Relaxed structures: Cmcm CaPtO3(110) on Pm-3m BaSnO3(110)

2 cells of CaPtO3(110) on 3 of BaSnO3(110), with [001] along [1-11]; the film is strained by −2.3% and −2.9% in the plane and +1.7% along its normal. The learned potential PET-MAD placed the film on the substrate, for up to three pairs of terminations. DFT then relaxed up to 6 Å on each side of the interface, with the rest of the substrate held and the rest of the film rigid, and the same atoms of each slab alone.

The interface (21 Ba, 32 Ca, 159 O, 32 Pt and 21 Sn atoms), relaxed in r2SCAN+rVV10:
265
Lattice="4.1233 5.8312 0 -8.2465 5.8312 0 0 0 60.48" pbc="T T F"
O -6.184 4.471 7.815
O -2.061 4.47 7.815
O 2.063 4.471 7.815
Ba -4.122 5.684 8.824
Ba 0.001 5.684 8.824
Ba -4.122 11.515 8.824
O 0.001 2.621 8.967
O -4.122 8.452 8.967
O 0.001 8.452 8.967
Sn -2.06 2.974 9.065
Sn 2.063 2.974 9.065
Sn -2.06 8.805 9.065
O -6.185 7.136 10.263
O -2.061 7.136 10.263
O 2.062 7.136 10.263
O -2.065 4.23 10.636
O 2.058 4.23 10.636
O -2.065 10.061 10.636
O -0.001 0.017 11.895
Ba -0.002 2.889 11.945
Sn -6.185 5.826 11.899
O -4.124 5.848 11.895
Sn -2.062 5.826 11.899
O -0.001 5.848 11.895
Sn 2.061 5.826 11.899
Ba -4.126 8.72 11.945
Ba -0.003 8.72 11.945
O -2.062 1.458 13.368
O -6.185 4.373 13.368
O -2.062 4.373 13.368
O 2.062 4.373 13.368
O -6.185 7.289 13.368
O -2.062 7.289 13.368
Ba 0 0 14.825
O -4.123 2.916 14.825
Sn -2.062 2.916 14.825
O 0 2.916 14.825
Sn 2.062 2.916 14.825
Ba -4.123 5.831 14.825
Ba 0 5.831 14.825
O -4.123 8.747 14.825
Sn -2.062 8.747 14.825
O -2.062 1.458 16.283
O -6.185 4.373 16.283
O -2.062 4.373 16.283
O 2.062 4.373 16.283
O -6.185 7.289 16.283
O -2.062 7.289 16.283
O 0 0 17.741
Ba -4.123 2.916 17.741
Ba 0 2.916 17.741
Sn -6.185 5.831 17.741
O -4.123 5.831 17.741
Sn -2.062 5.831 17.741
O 0 5.831 17.741
Sn 2.062 5.831 17.741
Ba -4.123 8.747 17.741
O -2.062 1.458 19.199
O -6.185 4.373 19.199
O -2.062 4.373 19.199
O 2.062 4.373 19.199
O -6.185 7.289 19.199
O -2.062 7.289 19.199
Ba 0 0 20.657
O -4.123 2.916 20.657
Sn -2.062 2.916 20.657
O 0 2.916 20.657
Sn 2.062 2.916 20.657
Ba -4.123 5.831 20.657
Ba 0 5.831 20.657
O -4.123 8.747 20.657
Sn -2.062 8.747 20.657
O -2.062 1.458 22.114
O -6.185 4.373 22.114
O -2.062 4.373 22.114
O 2.062 4.373 22.114
O -6.185 7.289 22.114
O -2.062 7.289 22.114
O -4.105 5.82 23.497
O -0.035 5.813 23.516
O -8.217 5.869 23.528
Ba 0.002 2.932 23.568
Sn -6.133 5.836 23.55
Sn -2.084 5.824 23.584
Sn 2.048 5.824 23.554
Ba -4.133 8.747 23.55
Ba 0.008 8.73 23.614
O -6.052 4.354 24.95
O 2.024 4.376 24.982
O -2.14 7.285 25.021
O 2.016 7.271 25.029
O -2.139 4.346 25.22
O -6.057 7.233 25.166
O 0.045 2.853 26.239
Ba -8.136 5.882 26.158
O -4.156 9.097 26.231
Ba -0.023 5.737 26.317
Sn -2.153 8.812 26.439
Sn -1.983 2.724 26.638
Sn 2.096 2.965 26.607
Ba -4.069 5.809 26.574
O -0.091 8.533 26.613
O 1.637 4.51 27.842
O -6.199 4.665 27.763
O -1.318 1.065 27.884
O -2.474 7.47 27.908
O -5.301 8.012 28.473
O -2.54 3.107 28.597
O -0.843 5.452 28.676
Ca -0.486 7.782 28.975
Ca -4.822 10.616 29.061
O -4.004 5.65 29.192
O 0.202 2.785 29.278
Pt -5.674 4.649 29.644
Pt -3.58 7.56 29.602
Pt -1.457 1.827 29.691
Pt 0.648 4.651 29.66
O 1.048 6.58 30.031
O -3.201 9.474 29.981
Ca -2.293 4.675 30.279
Ca -6.45 7.486 30.381
O -0.315 0.527 30.796
O -4.414 3.505 30.834
O -2.013 7.008 30.792
O 2.194 3.962 30.852
O -0.172 4.822 31.522
O -4.358 7.686 31.518
O -1.82 2.509 31.592
O -5.968 5.345 31.567
Ca 0.114 7.213 31.971
Ca -4.01 10.111 31.99
O 0.972 2.228 32.406
O -3.149 5.159 32.367
Pt -0.706 1.233 32.699
Pt -4.816 4.149 32.707
Pt 1.354 4.144 32.695
Pt -2.79 7.074 32.675
O 1.735 6.064 32.989
O -2.384 8.984 32.993
Ca -1.539 4.021 33.415
Ca -5.657 6.91 33.439
O -3.669 2.918 33.85
O -7.812 5.823 33.844
O -1.238 6.415 33.831
O -5.356 9.306 33.845
O -1.101 1.926 34.575
O 0.558 4.277 34.575
O -5.224 4.841 34.575
O -3.565 7.193 34.575
Ca 0.869 6.675 34.968
Ca -3.254 9.591 34.968
O -2.403 4.619 35.435
O -6.527 7.534 35.435
Pt 0.042 0.701 35.723
Pt -4.081 3.617 35.723
Pt 2.103 3.618 35.724
Pt -2.02 6.533 35.724
O 2.486 5.532 36.014
O -1.637 8.448 36.014
Ca -0.786 3.474 36.481
Ca -4.909 6.39 36.481
O -2.938 2.392 36.87
O -7.062 5.307 36.87
O -0.476 5.875 36.871
O -4.599 8.79 36.871
O -0.339 1.387 37.618
O 1.32 3.739 37.618
O -4.462 4.303 37.618
O -2.804 6.654 37.618
Ca 1.631 6.137 38.011
Ca -2.493 9.052 38.011
O -1.642 4.08 38.479
O -5.765 6.995 38.479
Pt -3.319 3.078 38.767
Pt -7.443 5.994 38.767
Pt -1.259 5.995 38.767
Pt -5.382 8.91 38.767
O 3.248 4.994 39.057
O -0.875 7.909 39.057
Ca -0.024 2.936 39.524
Ca -4.147 5.851 39.524
O -2.177 1.853 39.914
O -6.3 4.769 39.914
O 0.286 5.336 39.914
O -3.837 8.252 39.914
O 0.423 0.849 40.661
O 2.081 3.2 40.662
O -3.701 3.764 40.661
O -2.042 6.116 40.662
Ca 2.392 5.598 41.055
Ca -1.731 8.514 41.055
O -0.88 3.541 41.522
O -5.003 6.457 41.522
Pt -2.558 2.539 41.81
Pt -6.681 5.455 41.81
Pt -0.497 5.456 41.811
Pt -4.62 8.372 41.811
O -0.114 7.37 42.101
O -4.237 10.286 42.101
Ca 0.738 2.397 42.568
Ca -3.385 5.312 42.568
O -1.415 1.314 42.957
O -5.538 4.23 42.957
O 1.048 4.797 42.958
O -3.075 7.713 42.958
O -2.939 3.225 43.705
O -1.28 5.577 43.705
O -7.062 6.141 43.705
O -5.403 8.493 43.705
Ca 3.154 5.059 44.098
Ca -0.969 7.975 44.098
O -0.118 3.003 44.565
O -4.241 5.918 44.565
Pt -1.796 2.001 44.853
Pt -5.919 4.916 44.853
Pt 0.265 4.917 44.854
Pt -3.858 7.833 44.854
O 0.648 6.832 45.144
O -3.475 9.747 45.144
Ca -2.624 4.774 45.611
Ca -6.747 7.689 45.611
O -0.653 0.776 46
O -4.776 3.691 46
O 1.81 4.259 46.001
O -2.314 7.174 46.001
O -2.177 2.687 46.748
O -0.518 5.038 46.748
O -6.3 5.603 46.748
O -4.642 7.954 46.748
Ca -0.189 7.452 47.155
Ca -4.312 10.368 47.155
O 0.649 2.456 47.614
O -3.474 5.372 47.614
Pt -1.023 1.444 47.879
Pt -5.146 4.359 47.879
Pt 1.01 4.384 47.891
Pt -3.113 7.3 47.891
O 1.414 6.287 48.189
O -2.709 9.203 48.189
Ca -1.857 4.226 48.703
Ca -5.981 7.142 48.703
O 2.536 3.707 49
O -1.587 6.623 49
O 0.123 0.233 49.059
O -4 3.148 49.059
O -1.405 2.138 49.73
O -5.528 5.053 49.73
O 0.281 4.56 49.804
O -3.843 7.476 49.804
Ca 0.668 6.897 50.27
Ca -3.456 9.813 50.27
O -2.558 4.911 50.752
O -6.682 7.826 50.752
Pt 2.007 3.977 50.912
Pt -2.116 6.893 50.912
Pt -0.209 1.167 50.978
Pt -4.333 4.083 50.978
O 2.321 5.857 51.38
O -1.802 8.773 51.38
Ca -0.853 4.133 51.999
Ca -4.976 7.049 51.999
O -0.69 6.357 52.07
O -4.814 9.273 52.07
O -0.246 2.031 52.644
O -4.369 4.947 52.644

The strained slab of Cmcm CaPtO3(110) alone (32 Ca, 96 O and 32 Pt atoms), relaxed in r2SCAN+rVV10:
160
Lattice="4.1233 5.8312 0 -8.2465 5.8312 0 0 0 38.4" pbc="T T F"
O 2.78 6.429 6.888
O -1.344 9.344 6.888
O -1.008 4.994 7.482
Ca -0.839 7.225 7.501
O -5.131 7.91 7.482
Ca -4.962 10.141 7.501
O 0.145 2.601 8.158
O -3.978 5.516 8.158
Pt -1.468 1.478 8.528
Pt -5.591 4.394 8.528
Pt 0.441 4.476 8.605
Pt -3.683 7.391 8.605
O 0.873 6.468 8.743
O -3.25 9.383 8.743
Ca -2.355 4.443 9.255
Ca -6.479 7.359 9.255
O 2.157 3.914 9.695
O -1.966 6.83 9.695
O -0.299 0.494 9.784
O -4.422 3.409 9.784
O -1.821 2.42 10.443
O -5.944 5.336 10.443
O -0.113 4.777 10.514
O -4.236 7.693 10.514
Ca 0.15 7.16 10.787
Ca -3.973 10.075 10.787
O 1.011 2.183 11.303
O -3.112 5.098 11.303
Pt -0.682 1.199 11.615
Pt -4.805 4.114 11.615
Pt 1.408 4.092 11.608
Pt -2.715 7.008 11.608
O 1.761 6.025 11.88
O -2.362 8.941 11.88
Ca -1.512 3.939 12.347
Ca -5.636 6.855 12.347
O -1.18 6.339 12.747
O -5.303 9.255 12.747
O -3.657 2.872 12.752
O -7.78 5.787 12.752
O -1.059 1.882 13.485
O 0.6 4.233 13.485
O -5.182 4.797 13.485
O -3.523 7.149 13.485
Ca 0.911 6.631 13.878
Ca -3.212 9.547 13.878
O -2.362 4.574 14.345
O -6.485 7.49 14.345
Pt 0.084 0.657 14.633
Pt -4.039 3.572 14.633
Pt 2.145 3.574 14.634
Pt -1.978 6.489 14.634
O 2.528 5.488 14.924
O -1.595 8.403 14.924
Ca -0.744 3.43 15.391
Ca -4.867 6.346 15.391
O -2.897 2.348 15.78
O -7.02 5.263 15.78
O -0.434 5.83 15.781
O -4.557 8.746 15.781
O -0.297 1.343 16.528
O 1.361 3.695 16.528
O -4.42 4.259 16.528
O -2.762 6.61 16.528
Ca 1.672 6.092 16.921
Ca -2.451 9.008 16.921
O -1.6 4.036 17.388
O -5.723 6.951 17.388
Pt -3.277 3.034 17.676
Pt -7.401 5.949 17.676
Pt -1.217 5.95 17.677
Pt -5.34 8.866 17.677
O 3.29 4.949 17.967
O -0.833 7.865 17.967
Ca 0.018 2.891 18.434
Ca -4.105 5.807 18.434
O -2.135 1.809 18.823
O -6.258 4.724 18.823
O 0.328 5.292 18.824
O -3.795 8.207 18.824
O 0.464 0.804 19.571
O 2.123 3.156 19.571
O -3.659 3.72 19.571
O -2 6.072 19.571
Ca 2.434 5.554 19.964
Ca -1.689 8.469 19.964
O -0.838 3.497 20.432
O -4.961 6.413 20.432
Pt -2.516 2.495 20.72
Pt -6.639 5.411 20.72
Pt -0.455 5.412 20.72
Pt -4.578 8.327 20.72
O -0.072 7.326 21.01
O -4.195 10.242 21.01
Ca 0.78 2.353 21.477
Ca -3.343 5.268 21.477
O -1.373 1.27 21.867
O -5.496 4.186 21.867
O 1.09 4.753 21.867
O -3.033 7.669 21.867
O -2.897 3.181 22.614
O -1.238 5.533 22.615
O -7.02 6.097 22.614
O -5.361 8.448 22.615
Ca 3.196 5.015 23.008
Ca -0.927 7.931 23.008
O -0.076 2.958 23.475
O -4.2 5.874 23.475
Pt -1.754 1.956 23.763
Pt -5.877 4.872 23.763
Pt 0.307 4.873 23.764
Pt -3.816 7.789 23.764
O 0.69 6.788 24.054
O -3.433 9.703 24.054
Ca -2.582 4.73 24.521
Ca -6.705 7.645 24.521
O -0.611 0.731 24.91
O -4.735 3.647 24.91
O 1.852 4.214 24.911
O -2.272 7.13 24.911
O -2.135 2.643 25.658
O -0.476 4.994 25.658
O -6.258 5.558 25.658
O -4.6 7.91 25.658
Ca -0.147 7.408 26.064
Ca -4.27 10.324 26.064
O 0.691 2.412 26.524
O -3.433 5.328 26.524
Pt -0.981 1.4 26.789
Pt -5.104 4.315 26.789
Pt 1.052 4.34 26.8
Pt -3.071 7.256 26.8
O 1.456 6.243 27.099
O -2.667 9.158 27.099
Ca -1.815 4.182 27.613
Ca -5.939 7.098 27.613
O 2.578 3.663 27.91
O -1.545 6.579 27.91
O -3.959 3.104 27.969
O -8.082 6.02 27.969
O -1.363 2.094 28.64
O -5.486 5.009 28.64
O 0.322 4.516 28.714
O -3.801 7.432 28.714
Ca 0.71 6.853 29.18
Ca -3.414 9.768 29.18
O -2.516 4.867 29.662
O -6.64 7.782 29.662
Pt 2.049 3.933 29.822
Pt -2.074 6.848 29.822
Pt -0.167 1.123 29.888
Pt -4.291 4.038 29.888
O 2.363 5.813 30.29
O -1.76 8.729 30.29
Ca -0.811 4.089 30.909
Ca -4.934 7.005 30.909
O -0.649 6.313 30.979
O -4.772 9.229 30.979
O -0.204 1.987 31.554
O -4.327 4.902 31.554

The interface (21 Ba, 32 Ca, 159 O, 32 Pt and 21 Sn atoms), relaxed in r2SCAN+rVV10:
265
Lattice="4.1233 5.8312 0 -8.2465 5.8312 0 0 0 57.6" pbc="T T F"
O -6.184 4.471 6.623
O -2.061 4.47 6.623
O 2.063 4.471 6.623
Ba -4.122 5.684 7.631
Ba 0.001 5.684 7.631
Ba -4.122 11.515 7.631
O 0.001 2.621 7.775
O -4.122 8.452 7.775
O 0.001 8.452 7.775
Sn -2.06 2.974 7.872
Sn 2.063 2.974 7.872
Sn -2.06 8.805 7.872
O -6.185 7.136 9.071
O -2.061 7.136 9.071
O 2.062 7.136 9.071
O -2.065 4.23 9.443
O 2.058 4.23 9.443
O -2.065 10.061 9.443
O -0.001 0.017 10.702
Sn -6.185 5.826 10.706
O -4.124 5.848 10.702
Sn -2.062 5.826 10.706
O -0.001 5.848 10.702
Sn 2.061 5.826 10.706
Ba -0.002 2.889 10.753
Ba -4.126 8.72 10.753
Ba -0.003 8.72 10.753
O -2.062 1.458 12.175
O -6.185 4.373 12.175
O -2.062 4.373 12.175
O 2.062 4.373 12.175
O -6.185 7.289 12.175
O -2.062 7.289 12.175
Ba 0 0 13.633
O -4.123 2.916 13.633
Sn -2.062 2.916 13.633
O 0 2.916 13.633
Sn 2.062 2.916 13.633
Ba -4.123 5.831 13.633
Ba 0 5.831 13.633
O -4.123 8.747 13.633
Sn -2.062 8.747 13.633
O -2.062 1.458 15.091
O -6.185 4.373 15.091
O -2.062 4.373 15.091
O 2.062 4.373 15.091
O -6.185 7.289 15.091
O -2.062 7.289 15.091
O 0 0 16.549
Ba -4.123 2.916 16.549
Ba 0 2.916 16.549
Sn -6.185 5.831 16.549
O -4.123 5.831 16.549
Sn -2.062 5.831 16.549
O 0 5.831 16.549
Sn 2.062 5.831 16.549
Ba -4.123 8.747 16.549
O -2.062 1.458 18.006
O -6.185 4.373 18.006
O -2.062 4.373 18.006
O 2.062 4.373 18.006
O -6.185 7.289 18.006
O -2.062 7.289 18.006
Ba 0 0 19.464
O -4.123 2.916 19.464
Sn -2.062 2.916 19.464
O 0 2.916 19.464
Sn 2.062 2.916 19.464
Ba -4.123 5.831 19.464
Ba 0 5.831 19.464
O -4.123 8.747 19.464
Sn -2.062 8.747 19.464
O -2.062 1.458 20.922
O -6.185 4.373 20.922
O -2.062 4.373 20.922
O 2.062 4.373 20.922
O -6.185 7.289 20.922
O -2.062 7.289 20.922
O -8.22 5.84 22.346
O -4.13 5.837 22.288
Ba -0.012 8.753 22.297
Ba 0.023 2.904 22.4
Sn -6.154 5.84 22.386
Sn -2.094 5.832 22.358
O -0.019 5.819 22.35
Sn 2.058 5.824 22.377
Ba -4.116 8.761 22.405
O -6.097 4.419 23.842
O 2.021 4.354 23.814
O -2.189 7.286 23.752
O -2.127 4.43 23.942
O 2.18 7.2 23.909
O -6.127 7.301 24
O 0.053 8.409 24.859
Ba -0.139 5.746 25.147
Ba -8.203 5.863 25.143
O -0.063 2.879 25.216
Sn -1.93 8.676 25.203
O -4.01 9.053 25.215
Sn -2.12 2.899 25.291
Sn 2.11 3.034 25.407
Ba -4.211 5.897 25.446
O -2.417 7.272 26.606
O 1.801 4.627 26.688
O -5.457 3.984 26.758
O -2.67 2.768 27.253
O -5.455 8.152 27.261
O -7.131 5.836 27.42
O -0.959 5.309 27.505
Ca -3.325 9.227 27.761
O -3.833 5.498 27.998
Ca 1.084 6.378 28.023
O 0.204 2.543 28.104
Pt -4.33 3.608 28.419
Pt 1.827 3.61 28.489
Pt -2.185 6.52 28.475
Pt -0.148 0.721 28.638
O -0.576 7.556 28.858
O -4.765 10.452 28.916
Ca -1.408 3.731 29.112
Ca -5.485 6.578 29.057
O -5.831 4.255 29.588
O -3.433 7.75 29.625
O -1.777 1.389 29.736
O 0.726 4.825 29.697
O -3.521 3.471 30.324
O -6.094 8.643 30.343
O -1.886 5.806 30.369
O -7.737 6.298 30.501
Ca 0.261 6.9 30.845
Ca -3.864 9.743 30.826
O -0.593 3.108 31.209
O -4.713 6.031 31.162
Pt -5.073 4.116 31.493
Pt 1.087 4.091 31.539
Pt -3.036 7.025 31.506
Pt -0.996 1.2 31.579
O 2.761 5.097 31.847
O -1.36 8.036 31.832
Ca -2.196 4.263 32.251
Ca -6.307 7.161 32.267
O -2.528 1.892 32.694
O -6.62 4.771 32.662
O -0.036 5.34 32.683
O -4.181 8.248 32.677
O -0.184 1.055 33.414
O 1.48 3.403 33.414
O -4.307 3.971 33.414
O -2.643 6.318 33.414
Ca -0.486 7.411 33.807
Ca -4.609 10.326 33.807
O -1.334 3.64 34.275
O -5.458 6.556 34.275
Pt -1.72 1.724 34.562
Pt -5.843 4.64 34.562
Pt 0.343 4.64 34.563
Pt -3.78 7.555 34.563
O 2.02 5.639 34.853
O -2.103 8.555 34.853
Ca 1.171 1.868 35.32
Ca -2.952 4.784 35.32
O -3.256 2.393 35.709
O -7.379 5.309 35.709
O -0.793 5.876 35.71
O -4.916 8.792 35.71
O -0.946 1.594 36.457
O 0.718 3.941 36.457
O -5.069 4.509 36.457
O -3.405 6.857 36.457
Ca 2.875 5.034 36.851
Ca -1.248 7.949 36.851
O -2.096 4.179 37.318
O -6.219 7.094 37.318
Pt -2.482 2.263 37.606
Pt -6.605 5.178 37.606
Pt -0.419 5.178 37.607
Pt -4.542 8.094 37.607
O 1.258 6.178 37.897
O -2.865 9.093 37.897
Ca 0.409 2.407 38.364
Ca -3.714 5.322 38.364
O -4.017 2.932 38.753
O -8.141 5.848 38.753
O -1.555 6.415 38.754
O -5.678 9.331 38.754
O -1.707 2.132 39.501
O -0.043 4.48 39.501
O -5.831 5.048 39.501
O -4.167 7.396 39.501
Ca 2.114 5.572 39.894
Ca -2.01 8.488 39.894
O 1.265 1.802 40.361
O -2.858 4.717 40.361
Pt -3.243 2.802 40.649
Pt -7.367 5.717 40.649
Pt -1.18 5.717 40.65
Pt -5.304 8.633 40.65
O 0.497 6.716 40.94
O -3.626 9.632 40.94
Ca -0.353 2.946 41.407
Ca -4.476 5.861 41.407
O -0.656 0.555 41.796
O -4.779 3.471 41.796
O 1.807 4.038 41.797
O -2.316 6.954 41.797
O -2.469 2.671 42.544
O -0.805 5.019 42.544
O -6.593 5.586 42.544
O -4.928 7.934 42.544
Ca 1.352 6.111 42.937
Ca -2.771 9.027 42.937
O 0.504 2.34 43.404
O -3.62 5.256 43.404
Pt 0.118 0.425 43.692
Pt -4.005 3.34 43.692
Pt 2.181 3.34 43.693
Pt -1.942 6.255 43.693
O -0.265 7.255 43.983
O -4.388 10.171 43.983
Ca -1.115 3.484 44.45
Ca -5.238 6.4 44.45
O -1.418 1.094 44.839
O -5.541 4.009 44.839
O 1.045 4.577 44.84
O -3.078 7.492 44.84
O -3.231 3.21 45.587
O -1.567 5.557 45.587
O -7.354 6.125 45.587
O -5.69 8.473 45.587
Ca 0.561 6.67 46.011
Ca -3.562 9.586 46.011
O -0.256 2.876 46.434
O -4.379 5.791 46.434
Pt -0.644 0.956 46.739
Pt -4.767 3.872 46.739
Pt 1.426 3.879 46.74
Pt -2.697 6.795 46.74
O 3.091 4.881 47.119
O -1.032 7.797 47.119
Ca -1.94 4.062 47.434
Ca -6.063 6.978 47.434
O -2.168 1.647 47.831
O -6.291 4.562 47.831
O 0.266 5.088 47.83
O -3.857 8.004 47.83
O 0.062 0.855 48.65
O 1.757 3.248 48.65
O -4.062 3.771 48.65
O -2.366 6.164 48.65
O -1.135 3.498 49.397
O -5.258 6.413 49.397
Ca -0.406 7.357 49.377
Ca -4.529 10.273 49.377
Pt -1.618 1.609 49.756
Pt -5.742 4.525 49.756
Pt 0.486 4.585 49.751
Pt -3.637 7.5 49.751
O 2.056 5.616 50.26
O -2.067 8.531 50.26
Ca -2.678 4.589 50.531
Ca -6.801 7.505 50.531
O -2.871 2.34 50.962
O -6.994 5.255 50.962
O -0.617 5.52 50.96
O -4.74 8.436 50.96

The strained slab of Cmcm CaPtO3(110) alone (32 Ca, 96 O and 32 Pt atoms), relaxed in r2SCAN+rVV10:
160
Lattice="4.1233 5.8312 0 -8.2465 5.8312 0 0 0 38.4" pbc="T T F"
O -2.875 2.756 7.431
O -1.007 5.398 7.431
O -6.998 5.672 7.431
O -5.13 8.314 7.431
Ca 1.07 6.321 7.83
Ca -3.053 9.237 7.83
O 0.423 2.405 8.091
O -3.7 5.321 8.092
Pt -0.02 0.564 8.606
Pt 2.011 3.437 8.606
Pt -4.144 3.48 8.606
Pt -2.112 6.353 8.606
Ca -1.223 3.569 8.992
Ca -5.346 6.485 8.992
O -0.474 7.413 8.961
O -4.597 10.328 8.961
O -1.694 1.316 9.69
O -5.817 4.232 9.69
O 0.745 4.764 9.691
O -3.379 7.68 9.691
O -3.567 3.433 10.51
O -1.876 5.823 10.511
O -7.69 6.348 10.51
O -5.999 8.739 10.51
Ca 0.339 6.838 10.905
Ca -3.784 9.753 10.905
O -0.582 3.115 11.221
O -4.705 6.031 11.221
Pt -0.964 1.203 11.597
Pt -5.088 4.119 11.597
Pt 1.094 4.112 11.598
Pt -3.029 7.028 11.598
O 2.785 5.108 11.896
O -1.339 8.023 11.896
Ca -2.174 4.241 12.328
Ca -6.298 7.157 12.328
O -2.504 1.881 12.747
O -6.627 4.796 12.747
O -0.055 5.341 12.748
O -4.178 8.257 12.748
O -0.181 1.065 13.484
O 1.483 3.413 13.484
O -4.304 3.981 13.484
O -2.64 6.329 13.484
Ca -0.483 7.421 13.877
Ca -4.606 10.337 13.877
O -1.331 3.65 14.344
O -5.455 6.566 14.344
Pt -1.717 1.735 14.632
Pt -5.84 4.65 14.632
Pt 0.346 4.65 14.633
Pt -3.777 7.566 14.633
O 2.023 5.65 14.923
O -2.1 8.565 14.923
Ca 1.174 1.879 15.39
Ca -2.95 4.794 15.39
O -3.253 2.404 15.779
O -7.376 5.319 15.779
O -0.79 5.887 15.78
O -4.913 8.802 15.78
O -0.943 1.604 16.527
O 0.721 3.952 16.527
O -5.066 4.52 16.527
O -3.402 6.867 16.527
Ca 2.878 5.044 16.92
Ca -1.245 7.96 16.92
O -2.093 4.189 17.387
O -6.216 7.105 17.387
Pt -2.479 2.273 17.675
Pt -6.602 5.189 17.675
Pt -0.416 5.189 17.676
Pt -4.539 8.104 17.676
O 1.261 6.188 17.966
O -2.862 9.104 17.966
Ca 0.412 2.417 18.433
Ca -3.711 5.333 18.433
O -4.014 2.942 18.823
O -8.138 5.858 18.823
O -1.552 6.425 18.823
O -5.675 9.341 18.823
O -1.705 2.143 19.57
O -0.04 4.49 19.57
O -5.828 5.058 19.57
O -4.164 7.406 19.57
Ca 2.116 5.583 19.963
Ca -2.007 8.499 19.963
O 1.268 1.812 20.431
O -2.855 4.728 20.431
Pt -3.24 2.812 20.719
Pt -7.364 5.728 20.719
Pt -1.178 5.727 20.72
Pt -5.301 8.643 20.72
O 0.5 6.727 21.009
O -3.624 9.643 21.009
Ca -0.35 2.956 21.477
Ca -4.473 5.872 21.477
O -0.653 0.566 21.866
O -4.776 3.481 21.866
O 1.81 4.048 21.866
O -2.313 6.964 21.866
O -2.466 2.681 22.613
O -0.802 5.029 22.614
O -6.59 5.597 22.613
O -4.925 7.945 22.614
Ca 1.355 6.122 23.007
Ca -2.768 9.037 23.007
O 0.506 2.351 23.474
O -3.617 5.266 23.474
Pt 0.121 0.435 23.762
Pt -4.002 3.351 23.762
Pt 2.184 3.35 23.763
Pt -1.939 6.266 23.763
O -0.262 7.265 24.053
O -4.385 10.181 24.053
Ca -1.112 3.495 24.52
Ca -5.235 6.41 24.52
O -1.415 1.104 24.909
O -5.538 4.02 24.909
O 1.048 4.587 24.91
O -3.075 7.503 24.91
O -3.228 3.22 25.657
O -1.564 5.568 25.657
O -7.351 6.136 25.657
O -5.687 8.483 25.657
Ca 0.564 6.681 26.081
Ca -3.559 9.597 26.081
O -0.253 2.886 26.504
O -4.376 5.802 26.504
Pt -0.641 0.967 26.809
Pt -4.764 3.882 26.809
Pt 1.429 3.89 26.81
Pt -2.695 6.805 26.81
O 3.094 4.892 27.189
O -1.029 7.807 27.189
Ca -1.937 4.073 27.503
Ca -6.06 6.988 27.503
O -2.165 1.657 27.901
O -6.288 4.573 27.901
O 0.269 5.098 27.9
O -3.854 8.014 27.9
O 0.064 0.866 28.72
O 1.76 3.259 28.72
O -4.059 3.781 28.72
O -2.363 6.174 28.72
Ca -0.403 7.367 29.447
Ca -4.526 10.283 29.447
O -1.132 3.508 29.467
O -5.255 6.424 29.467
Pt -1.616 1.62 29.825
Pt -5.739 4.535 29.825
Pt 0.489 4.595 29.821
Pt -3.634 7.511 29.821
O 2.059 5.626 30.33
O -2.064 8.542 30.33
Ca -2.675 4.599 30.601
Ca -6.798 7.515 30.601
O -2.868 2.35 31.032
O -6.991 5.266 31.032
O -0.614 5.531 31.03
O -4.737 8.446 31.03
